Relaxed structures from a DFT study of the aqueous cleavage of the Si-H bond of Si(SiH3)(NH2)(OH)-H (a cluster model of silicon with nitrogen) by OH⁻; 3 further explicit waters

They can include metastable forms and fragments. Learned potentials proposed many of the starting structures.

The reactants' complex (14 H, 1 N, 5 O and 2 Si atoms, charge -1, singlet), relaxed in B3LYP-D4 in a continuum of water:
22
pbc="F F F"
N -0.186 1.707 0.946
Si 0.652 0.163 1.002
O 0.471 -0.654 -0.373
Si -0.116 -1.14 2.818
H 2.07 0.563 1.273
O -1.736 0.102 -1.759
O -0.01 2.601 -1.771
O 1.688 0.419 -2.461
O -0.32 -3.174 -0.367
H 0.175 2.423 1.58
H -1.202 1.678 1.051
H -0.022 -2.216 -0.359
H 0.634 -2.419 2.982
H -1.555 -1.502 2.654
H -0.005 -0.41 4.116
H -1.472 1.019 -1.955
H 0.615 1.938 -2.136
H -0.057 2.358 -0.81
H 1.367 -0.046 -3.248
H 1.248 -0.047 -1.684
H -0.957 -0.231 -1.236
H -1.282 -3.131 -0.265

The products' complex (14 H, 1 N, 5 O and 2 Si atoms, charge -1, singlet), relaxed in B3LYP-D4 in a continuum of water:
22
pbc="F F F"
N 0.29 2.196 0.401
Si 0.386 0.561 -0.205
O 0.002 -0.503 0.917
Si 2.511 0.057 -1.101
H -0.771 -2.369 -2.568
O -0.683 0.661 -1.495
O 0.385 -3.072 0.433
O -2.318 -0.357 2.118
O -2.35 2.397 1.51
H -0.036 -2.201 -2.682
H 0.872 2.395 1.216
H -1.41 -0.432 1.673
H 2.98 1.076 -2.086
H 2.54 -1.257 -1.809
H 3.555 -0.013 -0.037
H 0.438 2.941 -0.283
H 0.171 -3.184 -0.505
H -0.747 -0.131 -2.051
H -2.156 -0.538 3.055
H 0.243 -2.09 0.603
H -1.447 2.401 1.103
H -2.456 1.462 1.792

An intermediate (14 H, 1 N, 5 O and 2 Si atoms, charge -1, singlet), relaxed in B3LYP-D4 in a continuum of water:
22
pbc="F F F"
N 0.384 1.077 0.278
Si -0.214 -0.213 -0.789
O 1.472 -0.863 -1.053
Si -0.496 0.248 -3.094
H -0.528 -1.556 -0.219
O 0.477 -0.111 2.758
O -2.369 -0.231 2.25
O -1.954 0.206 -0.424
O 2.441 -1.718 1.362
H -0.226 1.886 0.398
H 0.469 0.389 1.88
H 2.085 -0.244 -1.478
H 0.767 0.629 -3.8
H -1.471 1.348 -3.379
H -1.018 -0.941 -3.839
H 2.131 -1.419 0.468
H -1.45 -0.215 2.585
H -2.264 -0.057 1.279
H 0.797 0.526 3.414
H -2.221 1.1 -0.685
H 1.336 1.401 0.11
H 1.852 -1.241 1.979
